Relaxed structures: W(110) on Mo2C(111) (ζ-Fe2N structure)

The metal film is strained to fit the substrate, and the learned potential PET-MAD placed it. DFT then relaxed the substrate's upper half and the film's two nearest planes, with the rest of the film rigid.

The substrate's slab alone (12 C and 24 Mo atoms), relaxed in r2SCAN+rVV10:
36
Lattice="7.0197 0 0 -3.1715 6.9775 0 0 0 27.8825" pbc="T T F"
Mo 2.748 0.836 5.5
Mo 5.554 0.463 6.064
C 4.188 2.102 6.064
C 2.575 5.329 6.086
Mo -2.413 5.487 6.278
Mo 0.549 5.262 6.608
C 0.608 3.217 6.891
Mo 2.688 3.382 6.911
C -0.928 6.743 7.039
Mo 5.583 3.144 7.264
Mo 0.728 1.204 7.472
Mo 3.727 0.91 8.03
Mo 2.688 6.031 8.271
Mo -1.433 5.739 8.809
Mo 0.778 3.809 9.06
C 0.285 0.193 9.286
C -1.3 3.682 9.286
Mo 3.641 3.549 9.51
Mo 5.91 1.666 9.886
C 3.814 1.529 10.08
C 2.188 4.955 10.085
Mo 1.722 1.366 10.323
Mo 0.775 6.442 10.542
Mo 3.65 6.126 11.07
Mo -1.232 4.29 11.321
Mo 1.766 3.978 11.905
Mo 3.938 2.049 12.102
C 0.252 5.431 12.305
Mo -0.191 1.809 12.451
C 1.894 1.97 12.482
Mo -1.226 6.903 12.749
Mo 1.736 6.679 13.077
C 5.337 3.108 13.289
Mo 3.956 4.731 13.289
C 3.766 6.837 13.263
Mo -0.244 4.37 13.855

The strained film alone (28 W atoms), relaxed in r2SCAN+rVV10:
28
Lattice="7.0197 0 0 -3.1715 6.9775 0 0 0 27.8825" pbc="T T F"
W 6.309 0.887 16.132
W 1.845 1.884 16.132
W 4.4 2.88 16.132
W -0.064 3.877 16.132
W 2.491 4.874 16.132
W -1.973 5.871 16.132
W 0.582 6.867 16.132
W 1.521 0.388 18.299
W 4.076 1.385 18.299
W -0.388 2.382 18.299
W 2.168 3.378 18.299
W 4.723 4.375 18.299
W 0.259 5.372 18.299
W 2.814 6.369 18.299
W 6.309 0.887 20.553
W 1.845 1.883 20.553
W 4.4 2.88 20.553
W -0.064 3.877 20.553
W 2.491 4.874 20.553
W -1.973 5.87 20.553
W 0.582 6.867 20.553
W 1.521 0.388 22.789
W 4.077 1.385 22.789
W -0.388 2.382 22.789
W 2.168 3.378 22.789
W 4.723 4.375 22.789
W 0.259 5.372 22.789
W 2.814 6.369 22.789
